Relaxed point defects in Zn2Sn2Sb3As (C2)

Each is one defect in a periodic cell, named by the atoms that it adds and removes. Nearby atoms may have rearranged, and its site needn't be the most stable one. Unless it was free, the lattice is the bulk crystal's, which may come from another functional.

V in place of one Sn atom (As6Sb18Sn11VZn12, charge +1), relaxed in r2SCAN+rVV10:
48
Lattice="4.1589 -9.2611 5.5254 4.1589 9.2611 5.5254 -5.4926 0 11.0453" pbc="T T T"
Sb 1.245 1.787 4.057
Sb 1.311 -4.572 4.322
Zn -0.684 0.053 4.725
Sb 4.159 -1.602 5.525
Sb 4.155 4.544 5.521
Sb 4.274 -7.621 5.72
Zn 2.099 3.055 6.293
Zn 2.149 -3.126 6.359
Sb 0.154 -1.444 6.725
V 4.712 -5.927 7.639
Sn 4.796 0.165 7.64
Sn 4.807 6.306 7.645
As 2.88 -4.506 8.281
As 2.771 1.757 8.268
As 2.827 7.931 8.307
Sn 0.788 -6.025 8.935
Sn 0.773 0.157 8.942
Sn 0.799 6.328 8.922
Sb -1.443 -4.531 9.813
Sb -1.482 1.607 9.82
Sb 5.496 -1.414 9.856
Zn 3.471 -3.068 10.216
Zn -3.505 -0.038 10.242
Zn 3.438 3.072 10.253
Sb 1.407 -1.63 11.034
Sb 1.407 -7.789 11.057
Sb 1.391 4.576 11.061
Zn -0.661 3.092 11.825
Zn -0.62 -3.105 11.85
Zn 6.357 0.023 11.889
Sb 4.261 -4.546 12.246
Sb -2.644 -1.464 12.26
Sb 4.279 1.6 12.268
Sn 2.061 6.364 13.145
Sn 2.043 -6.006 13.158
Sn 2.043 0.115 13.171
As 0.035 -4.415 13.82
As 0.028 1.759 13.787
As 0.017 7.924 13.793
Sn -1.985 0.172 14.448
Sn -1.946 -6.036 14.496
Sn -1.993 6.308 14.454
Sb 2.726 -1.503 15.373
Zn 0.706 3.082 15.748
Zn 0.715 -3.126 15.787
Zn 3.517 -0.01 17.372
Sb 1.526 1.628 17.798
Sb 1.336 -4.668 17.875

V in place of one Sn atom (As6Sb18Sn11VZn12, charge -1, atomic moments summing to 1.8 μB), loosely relaxed in r2SCAN+rVV10:
48
Lattice="4.1589 -9.2611 5.5254 4.1589 9.2611 5.5254 -5.4926 0 11.0453" pbc="T T T"
Sb 1.263 1.743 4.144
Sb 1.332 -4.567 4.311
Zn -0.666 0.057 4.7
Sb 4.116 4.56 5.518
Sb 4.267 -7.674 5.685
Zn 2.081 3.017 6.288
Zn 2.121 -3.09 6.36
Sb 0.113 -1.435 6.717
Sn 4.798 0.149 7.643
Sn 4.811 6.306 7.633
V 4.697 -5.913 7.658
As 2.816 -4.446 8.278
As 2.79 1.757 8.281
As 2.817 7.925 8.289
Sn 0.779 -5.986 8.924
Sn 0.785 0.158 8.935
Sn 0.798 6.332 8.928
Sb -1.468 -4.549 9.821
Sb 5.491 -1.459 9.841
Sb -1.448 1.614 9.828
Zn 3.454 -3.085 10.213
Zn -3.49 -0.008 10.26
Zn 3.465 3.073 10.261
Sb 1.408 -7.779 11.03
Sb 1.416 -1.615 11.049
Sb 1.416 4.564 11.057
Zn -0.623 -3.102 11.85
Zn 6.379 0.016 11.835
Zn -0.658 3.12 11.843
Sb 4.265 -4.552 12.261
Sb -2.631 -1.463 12.272
Sb 4.296 1.596 12.276
Sn 2.041 -6.016 13.158
Sn 2.047 0.153 13.173
Sn 2.053 6.354 13.155
As 0.028 -4.43 13.814
As 0.018 1.752 13.794
As 0.036 7.938 13.814
Sn -1.975 6.304 14.399
Sn -1.938 -6.076 14.51
Sn -2.014 0.181 14.477
Sb 2.723 -1.49 15.362
Zn 0.729 -3.146 15.799
Zn 0.666 3.085 15.764
Sb -1.329 -1.613 16.566
Zn 3.527 0 17.375
Sb 1.381 -4.651 17.843
Sb 1.515 1.628 17.794

V in place of one Sn atom (As6Sb18Sn11VZn12, charge -3, atomic moments summing to 3 μB), loosely relaxed in r2SCAN+rVV10:
48
Lattice="4.1589 -9.2611 5.5254 4.1589 9.2611 5.5254 -5.4926 0 11.0453" pbc="T T T"
Sb 1.277 1.813 4.127
Sb 1.352 -4.563 4.319
Zn -0.638 0.115 4.677
Sb 4.095 4.583 5.52
Zn 2.089 3.009 6.3
Zn 2.108 -3.066 6.373
Sb 0.111 -1.391 6.704
V 4.575 -5.95 7.626
Sn 4.8 0.122 7.622
Sn 4.826 6.313 7.64
As 2.807 -4.371 8.3
As 2.804 1.742 8.29
As 2.829 7.929 8.293
Sn 0.788 -5.937 8.908
Sn 0.812 6.329 8.946
Sn 0.78 0.166 8.955
Sb -1.489 -4.533 9.8
Sb 5.481 -1.48 9.83
Sb -1.437 1.633 9.841
Zn 3.408 -3.049 10.245
Zn -3.461 -0.025 10.23
Zn 3.496 3.059 10.263
Sb 1.401 -7.765 11.004
Sb 1.432 4.52 11.049
Sb 1.38 -1.599 11.088
Zn -0.656 -3.117 11.85
Zn 6.396 -0.015 11.811
Zn -0.67 3.149 11.878
Sb 4.269 -4.542 12.259
Sb -2.616 -1.446 12.296
Sb 4.32 1.579 12.285
Sn 2.046 -6.021 13.149
Sn 2.069 6.359 13.114
Sn 2.049 0.176 13.195
As 0.028 -4.44 13.806
As 0.019 1.763 13.802
As 0.061 7.932 13.791
Sn -1.98 6.286 14.344
Sn -1.928 -6.109 14.522
Sn -2.014 0.196 14.531
Sb 2.716 -1.498 15.373
Zn 0.765 -3.215 15.83
Zn 0.638 3.111 15.762
Sb -1.299 -1.669 16.557
Sb -1.192 -7.739 16.707
Zn 3.534 0.014 17.377
Sb 1.502 1.633 17.773
Sb 1.326 -4.751 17.87

V in place of one Sn atom (As6Sb18Sn11VZn12, charge -2, atomic moments summing to 2.4 μB), loosely relaxed in r2SCAN+rVV10:
48
Lattice="4.1589 -9.2611 5.5254 4.1589 9.2611 5.5254 -5.4926 0 11.0453" pbc="T T T"
Sb 1.253 1.801 4.087
Sb 1.35 -4.568 4.321
Zn -0.634 0.094 4.708
Sb 4.097 4.584 5.519
Zn 2.08 2.996 6.262
Zn 2.161 -3.097 6.39
Sb 0.141 -1.434 6.71
V 4.565 -5.954 7.56
Sn 4.801 0.135 7.648
Sn 4.806 6.315 7.648
As 2.801 1.76 8.274
As 2.816 7.938 8.311
As 2.839 -4.376 8.366
Sn 0.807 -5.955 8.918
Sn 0.791 0.163 8.936
Sn 0.805 6.332 8.933
Sb -1.466 -4.554 9.803
Sb 5.488 -1.479 9.848
Sb -1.428 1.619 9.836
Zn -3.447 -0.041 10.22
Zn 3.411 -3.031 10.296
Zn 3.478 3.069 10.264
Sb 1.408 -7.766 11.028
Sb 1.42 4.545 11.047
Sb 1.377 -1.573 11.098
Zn -0.647 -3.117 11.847
Zn 6.386 -0.003 11.829
Zn -0.674 3.143 11.867
Sb 4.27 -4.558 12.271
Sb -2.633 -1.468 12.278
Sb 4.307 1.59 12.283
Sn 2.074 6.351 13.128
Sn 2.042 -6.016 13.166
Sn 2.042 0.19 13.208
As 0.026 -4.431 13.814
As 0.007 1.766 13.811
As 0.058 7.917 13.791
Sn -1.985 6.284 14.348
Sn -1.934 -6.095 14.498
Sn -2.038 0.192 14.492
Sb 2.725 -1.495 15.368
Zn 0.754 -3.178 15.823
Zn 0.644 3.112 15.769
Sb -1.197 -7.764 16.647
Sb -1.303 -1.62 16.557
Zn 3.535 0.008 17.376
Sb 1.504 1.63 17.775
Sb 1.323 -4.728 17.854

V in place of one Sn atom (As6Sb18Sn11VZn12, atomic moments summing to 1.2 μB), loosely relaxed in r2SCAN+rVV10:
48
Lattice="4.1589 -9.2611 5.5254 4.1589 9.2611 5.5254 -5.4926 0 11.0453" pbc="T T T"
Sb 1.29 1.77 4.119
Sb 1.325 -4.57 4.319
Zn -0.671 0.07 4.712
Sb 4.144 4.543 5.514
Sb 4.258 -7.635 5.706
Zn 2.096 3.038 6.298
Zn 2.13 -3.1 6.359
Sb 0.133 -1.429 6.722
Sn 4.793 0.157 7.643
Sn 4.804 6.299 7.639
V 4.706 -5.911 7.663
As 2.826 -4.489 8.275
As 2.783 1.76 8.282
As 2.824 7.934 8.301
Sn 0.769 -6.009 8.934
Sn 0.774 0.164 8.94
Sn 0.802 6.334 8.925
Sb -1.463 -4.534 9.816
Sb 5.493 -1.442 9.846
Sb -1.472 1.617 9.821
Zn 3.467 -3.082 10.202
Zn -3.502 -0.024 10.256
Zn 3.458 3.068 10.26
Sb 1.399 -7.788 11.045
Sb 1.415 -1.628 11.034
Sb 1.414 4.574 11.058
Zn -0.624 -3.101 11.849
Zn -0.651 3.112 11.821
Zn 6.374 0.013 11.855
Sb 4.267 -4.549 12.255
Sb -2.642 -1.467 12.263
Sb 4.29 1.594 12.275
Sn 2.055 6.367 13.15
Sn 2.037 -6.006 13.15
Sn 2.043 0.122 13.17
As 0.029 -4.421 13.816
As 0.02 1.751 13.775
As 0.021 7.935 13.81
Sn -1.981 6.3 14.424
Sn -1.94 -6.064 14.501
Sn -2.001 0.169 14.462
Sb 2.729 -1.498 15.376
Zn 0.692 3.074 15.738
Zn 0.722 -3.137 15.791
Sb -1.325 -1.612 16.568
Zn 3.511 -0.001 17.383
Sb 1.511 1.635 17.791
Sb 1.368 -4.664 17.869
